Relaxed structures from a DFT study of interstitial Cu at the intrinsic stacking fault on (111) in InP (F-43m)

They can include metastable forms, forms that only their symmetry keeps from distorting, and reference structures, such as a clean host or a free molecule. Many lattices were held, and may come from another functional. Learned potentials proposed many of the starting structures, and made any amorphous part.

A periodic cell with the fault and a point defect at one site (1 Cu, 96 In and 96 P atoms, charge +1), relaxed in r2SCAN:
193
Lattice="12.6145 -7.283 0 0 14.566 0 0 0 27.4822" pbc="T T T"
In 10.496 -3.634 0.001
In 4.204 -0.067 0.041
In 8.412 -0.001 -0.003
In 12.599 0.007 0.002
In 10.526 3.65 0.001
In 2.043 3.674 0.041
In 6.367 3.676 0.045
In 4.205 7.286 -0.002
In 8.424 7.291 0.001
In 2.101 10.907 0.001
In 6.306 10.907 0.002
P 10.506 -3.639 2.57
P 0.009 0.005 2.564
P 4.203 -0.004 2.593
P 8.397 0.006 2.565
P 12.607 0.001 2.57
P 2.098 3.642 2.594
P 6.308 3.642 2.596
P 10.515 3.644 2.57
P 4.203 7.269 2.565
P 8.413 7.284 2.57
P 2.101 10.918 2.57
P 6.305 10.918 2.57
In 8.408 -4.856 3.438
In 12.602 -4.855 3.441
In 6.31 -1.225 3.441
In 10.504 -1.211 3.43
In 4.202 2.426 3.441
In 8.42 2.428 3.441
In 12.613 2.427 3.438
In 2.094 6.077 3.441
In 6.313 6.078 3.441
In 10.517 6.072 3.43
In 4.203 9.703 3.43
In 2.096 13.341 3.44
P 8.409 -4.856 6.006
P 12.611 -4.856 6.008
P 6.307 -1.216 6.008
P 10.508 -1.212 6.001
P 4.204 2.427 6.008
P 8.411 2.427 6.008
P 2.1 6.071 6.008
P 6.307 6.071 6.008
P 10.515 6.071 6.001
P -0.001 9.71 6.006
P 4.204 9.706 6.001
P 2.1 13.35 6.008
In 8.411 -2.429 6.867
In 12.611 -2.426 6.862
In 2.101 1.213 6.865
In 6.308 1.212 6.864
In 10.513 1.213 6.867
In 4.204 4.857 6.864
In 8.413 4.857 6.862
In 12.613 4.854 6.867
In 2.102 8.498 6.867
In 6.307 8.498 6.867
In 10.51 8.496 6.867
In 4.204 12.134 6.862
P 10.512 -6.069 9.437
P 4.206 -2.428 9.433
P 8.411 -2.427 9.437
P 2.103 1.214 9.435
P 6.308 1.214 9.435
P 10.513 1.214 9.437
P 0 4.856 9.433
P 4.205 4.856 9.435
P 8.411 4.856 9.434
P 2.103 8.497 9.437
P 6.308 8.498 9.437
P 0 12.139 9.437
In 6.308 -3.64 10.297
In 10.514 -3.641 10.297
In 0.001 0 10.296
In 4.206 0 10.295
In 8.41 0.001 10.297
In 2.103 3.642 10.295
In 6.308 3.642 10.294
In 10.512 3.642 10.297
In 0.001 7.282 10.297
In 4.206 7.283 10.297
In 8.41 7.283 10.297
In 2.104 10.925 10.297
P 6.307 -3.64 12.876
P 10.515 -3.64 12.876
P 0.002 0.001 12.876
P 4.206 0.001 12.875
P 8.41 0.001 12.876
P 2.104 3.642 12.875
P 6.308 3.642 12.875
P 10.512 3.643 12.876
P 0.001 7.282 12.876
P 4.206 7.282 12.876
P 8.411 7.282 12.877
P 2.105 10.925 12.876
In 10.513 -6.069 13.73
In 4.206 -2.425 13.735
In 8.41 -2.428 13.73
In 2.104 1.215 13.733
In 6.307 1.214 13.733
In 10.513 1.214 13.73
In 0.003 4.854 13.735
In 4.206 4.854 13.733
In 8.409 4.854 13.735
In 2.103 8.497 13.73
In 6.308 8.497 13.73
In 0.001 12.138 13.73
P 10.513 -6.07 16.312
P 4.205 -2.424 16.319
P 8.41 -2.428 16.312
P 2.103 1.213 16.317
P 6.307 1.213 16.317
P 10.512 1.213 16.312
P 0.004 4.853 16.319
P 4.205 4.854 16.317
P 8.407 4.853 16.318
P 2.102 8.496 16.312
P 6.307 8.496 16.312
P 0 12.138 16.312
In 6.308 -3.643 17.161
In 10.512 -3.642 17.161
In 4.205 0.003 17.17
In 8.411 -0.002 17.161
In 2.106 3.639 17.17
In 6.304 3.639 17.169
In 10.513 3.641 17.161
In 0 7.283 17.161
In 4.205 7.284 17.161
In 8.41 7.283 17.161
In 2.102 10.923 17.161
In -0.001 14.565 17.161
P 10.508 -3.642 19.739
P 8.411 -0.003 19.741
P 12.611 0 19.739
P 10.515 3.642 19.739
P 4.204 7.284 19.741
P 8.412 7.284 19.739
P 12.612 7.281 19.741
P 2.102 10.92 19.739
P 6.307 10.919 19.739
P 4.204 -0.001 19.757
P 2.102 3.64 19.757
P 6.307 3.64 19.756
In 12.606 -4.859 20.587
In 6.312 -1.221 20.586
In 10.512 -1.216 20.593
In 4.206 2.427 20.595
In 8.417 2.424 20.585
In 2.099 6.075 20.586
In 6.309 6.076 20.585
In 10.51 6.067 20.594
In 0 9.709 20.594
In 4.204 9.711 20.593
In 8.409 9.709 20.593
In 2.096 13.345 20.587
P 12.592 -4.848 23.167
P 6.307 -1.241 23.167
P 10.509 -1.214 23.173
P 4.203 2.426 23.236
P 8.429 2.436 23.166
P 2.08 6.081 23.167
P 6.325 6.081 23.166
P 10.512 6.069 23.174
P -0.001 9.709 23.173
P 4.204 9.707 23.173
P 8.408 9.709 23.173
P 2.098 13.328 23.167
In 8.417 -2.435 24.034
In 12.606 -2.427 24.033
In 2.045 1.18 23.992
In 6.365 1.177 23.988
In 10.521 1.209 24.034
In 12.605 4.847 24.034
In 4.202 4.923 23.987
In 8.414 4.857 24.033
In 2.1 8.506 24.034
In 6.308 8.506 24.034
In 10.501 8.492 24.034
In 4.202 12.13 24.033
Cu 4.252 2.457 25.752
P 10.523 -6.059 26.61
P 8.392 -2.424 26.61
P 12.589 -2.415 26.607
P 2.15 1.241 26.594
P 6.261 1.239 26.596
P 10.5 1.226 26.609
P 4.203 4.803 26.596
P 8.432 4.868 26.606
P 2.097 8.479 26.61
P 6.312 8.48 26.609
P 0.015 12.143 26.61
P 4.203 12.11 26.607
In 0.003 0.002 27.478

A periodic cell with the fault and a point defect at one site (1 Cu, 96 In and 96 P atoms, charge +1), relaxed in r2SCAN:
193
Lattice="12.6145 -7.283 0 0 14.566 0 0 0 27.4822" pbc="T T T"
P 6.309 -3.644 2.558
P 10.51 -3.639 2.558
P -0.001 0 2.559
P 4.206 0 2.574
P 8.413 0 2.559
P 12.613 0.003 2.558
P 2.103 3.643 2.574
P 6.309 3.643 2.574
P 10.517 3.644 2.558
P 4.207 7.286 2.559
P 8.414 7.286 2.558
P 2.104 10.921 2.558
In 8.411 -4.854 3.413
In 12.608 -4.856 3.404
In 6.315 -1.218 3.404
In 10.515 -1.213 3.412
In 4.206 2.428 3.411
In 8.419 2.427 3.405
In 2.102 6.078 3.404
In 6.311 6.078 3.405
In 10.512 6.069 3.413
In 0.002 9.712 3.413
In 4.207 9.713 3.413
In 2.098 13.347 3.404
P 8.411 -4.853 5.992
P 12.594 -4.844 5.985
P 6.311 -1.235 5.985
P 10.512 -1.211 5.992
P 8.432 2.439 5.986
P 2.085 6.084 5.985
P 6.328 6.083 5.986
P 10.516 6.072 5.993
P 0.002 9.711 5.992
P 4.207 9.71 5.993
P 2.102 13.329 5.985
P 4.206 2.429 6.051
In 2.045 1.181 6.806
In 6.366 1.182 6.807
In 4.207 4.923 6.807
In 8.42 -2.432 6.852
In 12.611 -2.422 6.85
In 10.523 1.212 6.853
In 12.608 4.849 6.853
In 8.418 4.861 6.851
In 2.103 8.508 6.852
In 6.311 8.508 6.853
In 10.504 8.495 6.853
In 4.207 12.133 6.851
Cu 4.197 2.42 8.571
P 10.525 -6.055 9.428
P 8.393 -2.422 9.427
P 12.592 -2.413 9.423
P 2.149 1.241 9.412
P 6.259 1.242 9.412
P 10.5 1.227 9.427
P 4.205 4.8 9.412
P 8.433 4.869 9.424
P 2.099 8.48 9.427
P 6.313 8.48 9.428
P 0.018 12.142 9.428
P 4.206 12.112 9.423
In 10.498 -3.63 10.305
In 4.205 -0.067 10.348
In -0.001 0 10.3
In 8.409 0.001 10.299
In 12.6 0.008 10.304
In 2.044 3.676 10.348
In 6.366 3.676 10.347
In 10.527 3.652 10.305
In 4.206 7.282 10.299
In 8.426 7.291 10.305
In 2.105 10.907 10.305
In 6.307 10.908 10.304
P 10.51 -3.638 12.878
P 0.005 0.003 12.873
P 4.204 -0.003 12.905
P 8.404 0.004 12.872
P 12.611 0.001 12.878
P 2.1 3.643 12.905
P 6.31 3.643 12.904
P 10.514 3.644 12.878
P 4.205 7.276 12.872
P 8.413 7.284 12.878
P 2.104 10.921 12.878
P 6.306 10.921 12.878
In 10.513 -6.066 13.743
In 8.406 -2.428 13.743
In 10.51 1.217 13.743
In 2.1 8.493 13.743
In 6.309 8.494 13.743
In 0.003 12.137 13.743
In 12.603 -2.421 13.755
In 2.097 1.211 13.757
In 6.311 1.211 13.757
In 4.205 4.86 13.757
In 8.42 4.861 13.754
In 4.205 12.125 13.755
P 10.512 -6.07 16.319
P 8.407 -2.427 16.318
P 12.611 -2.427 16.327
P 2.1 1.212 16.329
P 6.306 1.213 16.328
P 10.509 1.213 16.318
P 4.203 4.855 16.328
P 8.41 4.855 16.326
P 2.102 8.494 16.318
P 6.305 8.495 16.318
P 0 12.139 16.319
P 4.204 12.135 16.327
In 10.508 -3.643 17.18
In 4.203 -0.003 17.184
In 8.41 -0.002 17.183
In 12.612 0.002 17.18
In 2.099 3.641 17.184
In 6.307 3.641 17.183
In 10.513 3.64 17.18
In 4.204 7.284 17.183
In 8.409 7.284 17.18
In 12.611 7.281 17.184
In 2.099 10.921 17.18
In 6.308 10.922 17.18
P 10.509 -3.644 19.751
P 4.202 -0.002 19.754
P 8.408 -0.002 19.754
P 12.612 -0.001 19.751
P 2.099 3.64 19.754
P 6.305 3.64 19.754
P 10.51 3.639 19.751
P 4.202 7.283 19.754
P 8.407 7.282 19.751
P 12.611 7.281 19.754
P 2.099 10.922 19.751
P 6.305 10.923 19.751
In 12.611 -4.857 20.608
In 6.305 -1.216 20.608
In 10.511 -1.216 20.608
In 4.202 2.426 20.609
In 8.408 2.426 20.608
In 12.612 2.426 20.608
In 2.1 6.068 20.608
In 6.305 6.068 20.608
In 10.508 6.067 20.609
In 4.202 9.711 20.608
In 8.407 9.709 20.608
In 2.099 13.35 20.608
P 12.613 -4.857 23.183
P 6.305 -1.215 23.183
P 10.513 -1.216 23.183
P 4.203 2.427 23.184
P 8.407 2.426 23.183
P 12.613 2.426 23.182
P 2.1 6.068 23.183
P 6.305 6.067 23.183
P 10.508 6.067 23.183
P 4.203 9.712 23.183
P 8.407 9.71 23.182
P 2.1 13.352 23.183
In 4.202 -2.426 24.039
In 8.409 -2.428 24.034
In 2.101 1.213 24.037
In 6.305 1.212 24.037
In 10.51 1.213 24.034
In 0 4.853 24.039
In 4.203 4.854 24.037
In 8.406 4.853 24.039
In 12.612 4.854 24.034
In 2.102 8.496 24.034
In 6.305 8.496 24.034
In 10.509 8.495 24.034
P 10.511 -6.069 26.611
P 4.204 -2.424 26.617
P 8.409 -2.427 26.611
P 2.102 1.214 26.616
P 6.307 1.214 26.616
P 10.512 1.214 26.611
P 0.003 4.853 26.617
P 4.205 4.855 26.616
P 8.406 4.853 26.617
P 2.102 8.497 26.611
P 6.307 8.497 26.611
P 0 12.138 26.611
In 6.308 -3.642 27.461
In 10.511 -3.641 27.461
In 4.205 0.004 27.469
In 8.411 -0.001 27.462
In 2.106 3.64 27.469
In 6.304 3.64 27.47
In 10.513 3.642 27.462
In 0 7.284 27.461
In 4.205 7.285 27.462
In 8.41 7.284 27.462
In 12.613 7.282 27.461
In 2.102 10.924 27.462

A periodic cell with the fault and a point defect at one site (1 Cu, 96 In and 96 P atoms, charge +1), relaxed in r2SCAN:
193
Lattice="12.6145 -7.283 0 0 14.566 0 0 0 27.4822" pbc="T T T"
P 10.504 -3.644 2.562
P 4.195 -0.006 2.565
P 8.4 -0.003 2.568
P 12.609 -0.006 2.566
P 2.092 3.636 2.565
P 6.298 3.636 2.567
P 10.503 3.637 2.569
P 4.198 7.276 2.568
P 8.401 7.278 2.569
P 12.601 7.276 2.571
P 2.096 10.919 2.562
P 6.299 10.923 2.566
In 12.604 -4.861 3.417
In 6.298 -1.216 3.419
In 10.504 -1.217 3.415
In 4.195 2.422 3.417
In 8.401 2.424 3.421
In 12.608 2.423 3.414
In 2.095 6.063 3.419
In 6.3 6.063 3.421
In 10.5 6.062 3.427
In 4.198 9.705 3.415
In 8.403 9.707 3.414
In 2.092 13.346 3.417
P 12.602 -4.861 5.993
P 6.297 -1.22 5.996
P 10.501 -1.215 5.992
P 4.196 2.423 5.997
P 8.4 2.424 6
P 12.607 2.425 5.991
P 2.092 6.064 5.996
P 6.299 6.063 6
P 10.498 6.061 6.005
P 4.198 9.702 5.992
P 8.404 9.706 5.991
P 2.091 13.345 5.993
In 8.402 -2.434 6.84
In 12.601 -2.433 6.839
In 2.09 1.207 6.838
In 6.298 1.207 6.843
In 10.507 1.212 6.842
In 12.604 4.85 6.849
In 4.194 4.851 6.843
In 2.093 8.494 6.841
In 6.303 8.494 6.842
In 10.502 8.491 6.849
In 4.193 12.129 6.839
In 8.396 4.848 6.859
P 8.402 -2.437 9.418
P 12.593 -2.429 9.416
P 2.088 1.206 9.416
P 6.296 1.193 9.429
P 10.512 1.217 9.421
P 8.391 4.845 9.447
P 4.18 4.857 9.429
P 12.601 4.852 9.428
P 2.09 8.495 9.418
P 6.309 8.496 9.421
P 10.502 8.488 9.428
P 4.193 12.121 9.416
In 6.275 3.623 10.244
In 10.5 -3.65 10.282
In 4.182 -0.021 10.26
In 8.418 -0.01 10.258
In 12.609 -0.005 10.279
In 2.072 3.633 10.26
In 10.503 3.638 10.291
In 4.2 7.296 10.258
In 8.402 7.278 10.291
In 12.604 7.278 10.285
In 2.088 10.919 10.282
In 6.3 10.923 10.279
P 4.177 -0.033 12.845
P 8.476 -0.03 12.848
P 2.059 3.635 12.845
P 4.212 7.356 12.848
P 10.507 -3.652 12.866
P 6.306 -3.637 12.863
P 0.007 0.005 12.869
P 6.298 3.637 12.882
P 10.511 3.654 12.876
P 0.003 7.281 12.863
P 8.419 7.276 12.876
P 2.09 10.927 12.866
In 6.337 1.076 13.617
In 4.099 4.951 13.618
In 10.522 -6.072 13.737
In 8.413 -2.451 13.737
In 12.589 -2.422 13.737
In 2.104 1.216 13.737
In 10.541 1.236 13.738
In 2.083 8.512 13.737
In 6.34 8.512 13.738
In 0.002 12.149 13.737
In 4.196 12.114 13.737
In 8.415 4.859 13.752
Cu 5.546 3.203 15.06
P 10.53 -6.044 16.317
P 4.221 -2.412 16.316
P 8.412 -2.401 16.314
P 2.099 1.213 16.311
P 10.537 1.234 16.313
P 6.275 1.287 16.291
P 4.252 4.792 16.291
P 0.021 4.863 16.315
P 8.459 4.885 16.347
P 2.126 8.487 16.314
P 6.336 8.51 16.313
P 0.03 12.143 16.317
In 8.424 0.039 17.142
In 4.245 7.277 17.143
In 6.317 -3.626 17.182
In 10.523 -3.616 17.179
In 0.001 0.002 17.183
In 4.198 0.017 17.179
In 2.112 3.628 17.179
In 10.558 3.652 17.196
In 0.017 7.285 17.182
In 8.441 7.319 17.196
In 2.129 10.923 17.179
In 6.447 3.723 17.43
P 10.512 -3.634 19.749
P 4.204 -0.004 19.748
P 8.398 0.01 19.721
P 2.098 3.644 19.748
P 4.207 7.269 19.721
P 2.108 10.921 19.749
P 6.31 -3.641 19.75
P 0.001 0.002 19.752
P 10.523 3.645 19.764
P 0.001 7.286 19.75
P 8.417 7.291 19.764
P 6.309 3.643 19.918
In 12.609 -4.854 20.612
In 8.414 -4.844 20.62
In 6.308 -1.213 20.61
In 10.505 -1.205 20.6
In 4.16 2.403 20.644
In 2.103 6.071 20.61
In 10.518 6.073 20.625
In 0.011 9.71 20.62
In 4.209 9.702 20.6
In 2.1 13.347 20.612
In 8.454 2.406 20.656
In 6.31 6.12 20.656
P 8.408 -4.852 23.189
P 12.611 -4.857 23.183
P 6.306 -1.215 23.179
P 10.507 -1.21 23.173
P 4.195 2.422 23.207
P 8.415 2.421 23.216
P 2.1 6.069 23.179
P 6.304 6.078 23.216
P 10.512 6.069 23.192
P 0.001 9.708 23.189
P 4.205 9.705 23.173
P 2.099 13.35 23.183
In 10.509 -6.068 24.048
In 8.409 -2.424 24.044
In 12.609 -2.427 24.035
In 2.105 8.495 24.044
In -0.001 12.135 24.048
In 4.202 12.134 24.035
In 2.09 1.207 24.056
In 6.303 1.206 24.051
In 10.521 1.207 24.06
In 4.195 4.856 24.051
In 8.412 4.857 24.053
In 6.306 8.509 24.06
P 8.404 -2.428 26.616
P 12.608 -2.43 26.609
P 2.091 1.207 26.625
P 6.3 1.209 26.622
P 10.51 1.208 26.628
P 4.197 4.851 26.622
P 8.404 4.852 26.624
P 12.609 4.851 26.619
P 2.099 8.492 26.616
P 6.302 8.498 26.628
P 10.505 8.494 26.619
P 4.199 12.134 26.609
In 6.301 -3.639 27.475
In 10.507 -3.642 27.47
In 4.196 -0.006 27.473
In 8.404 -0.003 27.476
In 2.092 3.638 27.473
In 6.3 3.637 27.475
In 10.507 3.638 27.477
In -0.001 7.277 27.475
In 4.199 7.279 27.476
In 8.404 7.28 27.477
In 12.603 7.277 27.479
In 2.099 10.92 27.47

A periodic cell with the fault and a point defect at one site (1 Cu, 96 In and 96 P atoms, charge +1), relaxed in r2SCAN:
193
Lattice="12.6145 -7.283 0 0 14.566 0 0 0 27.4822" pbc="T T T"
P 6.308 -3.642 2.564
P 10.513 -3.641 2.564
P 0 0 2.565
P 4.206 0 2.566
P 8.411 0 2.566
P 2.103 3.642 2.566
P 6.308 3.642 2.566
P 10.513 3.642 2.565
P 0 7.283 2.564
P 4.206 7.284 2.566
P 8.411 7.283 2.565
P 2.103 10.924 2.565
In 8.411 -4.855 3.413
In 2.103 -1.214 3.415
In 6.308 -1.214 3.415
In 10.513 -1.214 3.416
In 0 2.428 3.415
In 4.206 2.428 3.415
In 8.412 2.428 3.415
In 2.103 6.07 3.415
In 6.309 6.07 3.415
In 10.513 6.069 3.417
In 0.001 9.711 3.413
In 4.206 9.711 3.416
P 8.409 -4.855 5.991
P 12.611 -4.856 5.994
P 6.308 -1.217 5.994
P 10.512 -1.214 5.995
P 4.204 2.428 5.993
P 8.412 2.428 5.994
P 2.1 6.071 5.994
P 6.308 6.071 5.994
P 10.511 6.069 5.995
P -0.001 9.71 5.991
P 4.204 9.711 5.995
P 2.1 13.35 5.994
In 4.204 -2.427 6.842
In 8.411 -2.43 6.842
In 2.1 1.213 6.834
In 6.308 1.212 6.834
In 10.514 1.214 6.842
In 0 4.855 6.842
In 4.204 4.857 6.834
In 8.408 4.855 6.842
In 12.612 4.852 6.843
In 2.101 8.5 6.842
In 6.308 8.499 6.842
In 10.508 8.497 6.843
P 8.411 -2.434 9.423
P 12.609 -2.426 9.425
P 2.098 1.212 9.415
P 6.308 1.212 9.415
P 10.517 1.213 9.422
P 12.609 4.85 9.423
P 4.203 4.857 9.415
P 8.411 4.857 9.425
P 2.097 8.502 9.422
P 6.308 8.502 9.422
P 10.504 8.495 9.423
P 4.203 12.133 9.425
In 6.308 -3.638 10.283
In 10.512 -3.646 10.283
In 4.203 -0.004 10.254
In 8.411 -0.003 10.255
In 2.098 3.643 10.254
In 6.308 3.642 10.254
In 10.508 3.637 10.283
In 0.003 7.283 10.283
In 4.203 7.287 10.255
In 8.403 7.283 10.282
In 12.609 7.281 10.256
In 2.098 10.928 10.283
P 8.463 -0.033 12.844
P 4.202 7.346 12.844
P 12.557 7.251 12.844
P 10.532 -3.661 12.869
P 6.308 -3.613 12.869
P 4.204 0.056 12.86
Cu 4.201 2.426 12.881
P 2.15 3.613 12.86
P 6.254 3.611 12.859
P 10.486 3.623 12.869
P 0.024 7.27 12.869
P 8.38 7.271 12.869
P 2.095 10.952 12.869
In 8.431 -2.446 13.746
In 10.537 1.2 13.745
In 12.586 4.837 13.746
In 2.097 8.526 13.746
In 6.307 8.526 13.746
In 10.482 8.483 13.746
In 4.201 -2.426 13.761
In 1.972 1.139 13.815
In 6.434 1.138 13.815
In -0.001 4.852 13.761
In 8.404 4.853 13.76
In 4.202 5.003 13.814
P 4.203 -2.424 16.328
P 8.414 -2.429 16.321
P 10.514 1.208 16.321
P 0.002 4.852 16.327
P 8.403 4.852 16.327
P 12.606 4.854 16.321
P 2.103 8.502 16.321
P 6.303 8.502 16.321
P 10.506 8.491 16.321
P 2.087 1.205 16.363
P 6.32 1.205 16.364
P 4.203 4.871 16.363
In 6.312 -3.639 17.186
In 10.509 -3.65 17.187
In 4.203 -0.007 17.2
In 8.43 -0.013 17.21
In 2.095 3.644 17.2
In 6.311 3.644 17.199
In 10.511 3.633 17.186
In 0.004 7.287 17.186
In 4.203 7.308 17.21
In 8.401 7.287 17.186
In 12.592 7.27 17.21
In 2.093 10.927 17.187
P 6.307 -3.64 19.754
P 10.513 -3.643 19.755
P 4.204 0 19.764
P 8.415 -0.004 19.772
P 2.102 3.641 19.764
P 6.306 3.641 19.764
P 10.51 3.64 19.754
P 0.001 7.282 19.754
P 4.204 7.289 19.772
P 8.407 7.282 19.754
P 12.608 7.279 19.771
P 2.101 10.926 19.755
In 8.409 -4.856 20.615
In 12.612 -4.856 20.622
In 6.308 -1.216 20.622
In 10.518 -1.218 20.623
In 4.204 2.428 20.624
In 8.411 2.427 20.621
In 2.101 6.071 20.622
In 6.308 6.071 20.622
In 10.505 6.065 20.623
In -0.001 9.711 20.615
In 4.204 9.719 20.623
In 2.101 13.35 20.622
P 8.41 -4.855 23.185
P 2.103 -1.214 23.191
P 6.308 -1.214 23.19
P 10.516 -1.215 23.191
P 0.001 2.428 23.19
P 4.206 2.428 23.192
P 8.41 2.428 23.19
P 2.103 6.07 23.19
P 6.308 6.069 23.19
P 10.511 6.068 23.191
P 0.001 9.711 23.185
P 4.206 9.714 23.191
In 10.512 -6.069 24.045
In 4.205 -2.425 24.049
In 8.412 -2.428 24.045
In 2.103 1.214 24.048
In 6.309 1.213 24.048
In 10.514 1.214 24.045
In 0.002 4.854 24.049
In 4.205 4.857 24.048
In 8.41 4.855 24.049
In 2.104 8.498 24.045
In 6.309 8.498 24.045
In 0 12.137 24.045
P 10.513 -6.069 26.618
P 4.206 -2.426 26.62
P 8.411 -2.427 26.618
P 2.104 1.214 26.62
P 6.309 1.214 26.62
P 10.514 1.214 26.618
P 0.002 4.856 26.62
P 4.206 4.856 26.62
P 8.411 4.856 26.62
P 2.104 8.498 26.618
P 6.309 8.497 26.618
P 0.001 12.139 26.618
In 6.309 -3.641 27.471
In 10.514 -3.641 27.472
In 0.001 0 27.472
In 4.207 0.001 27.474
In 8.412 0 27.472
In 2.104 3.642 27.473
In 6.309 3.642 27.473
In 10.514 3.642 27.472
In 0.002 7.284 27.471
In 4.207 7.284 27.472
In 8.411 7.284 27.472
In 2.104 10.925 27.472

A periodic cell with the fault and a point defect at one site (1 Cu, 96 In and 96 P atoms, charge +1), relaxed in r2SCAN:
193
Lattice="12.6145 -7.283 0 0 14.566 0 0 0 27.4822" pbc="T T T"
P 12.613 -7.283 2.559
P 10.508 -3.641 2.563
P 4.204 -0.002 2.561
P 8.408 0 2.56
P 12.611 0.002 2.563
P 2.1 3.642 2.561
P 6.307 3.642 2.56
P 10.513 3.642 2.563
P 4.203 7.283 2.56
P 8.41 7.284 2.563
P 2.101 10.922 2.563
P 6.306 10.922 2.562
In 8.409 -4.855 3.417
In 12.611 -4.856 3.405
In 6.307 -1.216 3.405
In 10.51 -1.213 3.412
In 4.204 2.428 3.4
In 8.411 2.427 3.405
In 2.1 6.071 3.405
In 6.307 6.071 3.405
In 10.512 6.07 3.412
In -0.001 9.711 3.417
In 4.204 9.709 3.412
In 2.1 13.35 3.405
P 8.409 -4.855 5.999
P 12.606 -4.854 5.987
P 6.309 -1.222 5.987
P 10.508 -1.212 5.993
P 4.204 2.428 5.993
P 8.416 2.43 5.987
P 2.096 6.075 5.987
P 6.312 6.075 5.987
P 10.515 6.071 5.993
P -0.001 9.71 5.999
P 4.204 9.707 5.993
P 2.099 13.345 5.987
In 8.411 -2.429 6.848
In 12.612 -2.427 6.829
In 2.087 1.205 6.815
In 6.322 1.205 6.815
In 10.513 1.213 6.848
In 4.204 4.873 6.815
In 8.411 4.857 6.829
In 12.612 4.854 6.848
In 2.102 8.499 6.848
In 6.307 8.499 6.848
In 10.509 8.496 6.848
In 4.204 12.137 6.829
Cu 4.205 2.428 9.279
P 10.532 -6.053 9.428
P 8.386 -2.418 9.428
P 12.568 -2.401 9.409
P 2.142 1.237 9.416
P 6.267 1.237 9.417
P 10.493 1.23 9.428
P 4.205 4.81 9.417
P 8.455 4.882 9.409
P 2.099 8.472 9.428
P 6.311 8.473 9.428
P 0.024 12.148 9.428
P 4.204 12.085 9.409
In 10.488 -3.63 10.306
In 8.414 -0.002 10.323
In 12.593 0.015 10.306
In 10.536 3.653 10.306
In 4.205 7.289 10.323
In 8.431 7.298 10.306
In 12.61 7.281 10.323
In 2.1 10.898 10.306
In 6.309 10.899 10.306
In 4.205 -0.126 10.368
In 1.993 3.705 10.368
In 6.416 3.705 10.367
P 10.509 -3.638 12.88
P 0.003 0.002 12.889
P 4.205 -0.012 12.917
P 8.407 0.002 12.889
P 12.61 0.001 12.88
P 2.092 3.647 12.917
P 6.318 3.647 12.917
P 10.515 3.645 12.88
P 4.205 7.28 12.889
P 8.415 7.284 12.88
P 2.104 10.92 12.88
P 6.305 10.92 12.88
In 10.51 -6.062 13.751
In 8.405 -2.433 13.751
In 12.596 -2.417 13.768
In 2.097 1.211 13.762
In 6.312 1.211 13.762
In 10.514 1.221 13.751
In 4.205 4.861 13.761
In 8.428 4.866 13.768
In 2.095 8.495 13.751
In 6.314 8.495 13.751
In 0.005 12.133 13.751
In 4.205 12.117 13.768
P 10.514 -6.068 16.325
P 8.408 -2.427 16.325
P 12.61 -2.425 16.337
P 2.103 1.214 16.332
P 6.307 1.214 16.332
P 10.511 1.215 16.325
P 4.205 4.855 16.332
P 8.414 4.858 16.337
P 2.102 8.495 16.325
P 6.308 8.495 16.325
P 0.002 12.139 16.325
P 4.205 12.133 16.337
In 10.508 -3.642 17.189
In 4.205 -0.002 17.189
In 8.411 -0.001 17.187
In 12.613 0.004 17.189
In 2.101 3.643 17.189
In 6.31 3.643 17.189
In 10.517 3.641 17.189
In 4.205 7.285 17.187
In 8.412 7.287 17.189
In 2.1 10.921 17.189
In 6.31 10.921 17.189
In -0.001 14.565 17.187
P 6.308 -3.643 19.758
P 10.51 -3.642 19.758
P 0 0 19.756
P 4.205 -0.001 19.758
P 8.41 0 19.756
P 2.102 3.641 19.758
P 6.307 3.641 19.757
P 10.513 3.641 19.758
P -0.001 7.284 19.758
P 4.205 7.283 19.756
P 8.41 7.284 19.758
P 2.101 10.923 19.758
In 8.409 -4.856 20.616
In 2.102 -1.215 20.613
In 6.308 -1.215 20.613
In 10.512 -1.214 20.614
In -0.001 2.427 20.613
In 4.205 2.427 20.613
In 8.41 2.427 20.613
In 2.102 6.07 20.613
In 6.307 6.07 20.613
In 10.512 6.069 20.614
In 0 9.71 20.617
In 4.205 9.71 20.614
P 8.408 -4.855 23.188
P 2.101 -1.214 23.185
P 6.306 -1.215 23.185
P 10.511 -1.214 23.186
P -0.001 2.427 23.185
P 4.204 2.427 23.185
P 8.409 2.428 23.185
P 2.101 6.069 23.185
P 6.307 6.068 23.185
P 10.512 6.069 23.186
P -0.001 9.71 23.188
P 4.204 9.71 23.186
In 10.511 -6.069 24.04
In 4.204 -2.428 24.04
In 8.409 -2.427 24.04
In 2.102 1.214 24.038
In 6.307 1.213 24.038
In 10.511 1.214 24.04
In -0.001 4.855 24.04
In 4.204 4.855 24.038
In 8.41 4.855 24.04
In 2.102 8.496 24.04
In 6.307 8.496 24.04
In 0 12.138 24.04
P 10.511 -6.069 26.615
P 8.408 -2.428 26.615
P 12.612 -2.427 26.616
P 2.101 1.214 26.614
P 6.306 1.214 26.614
P 10.511 1.214 26.615
P 4.204 4.855 26.614
P 8.409 4.856 26.616
P 2.101 8.496 26.615
P 6.307 8.496 26.615
P 0 12.138 26.615
P 4.204 12.137 26.616
In 10.51 -3.641 27.466
In -0.001 0 27.463
In 4.204 0 27.463
In 8.408 0 27.464
In 12.612 0.001 27.466
In 2.101 3.641 27.463
In 6.306 3.641 27.463
In 10.512 3.642 27.466
In 4.204 7.283 27.464
In 8.409 7.283 27.466
In 2.101 10.923 27.466
In 6.306 10.923 27.466
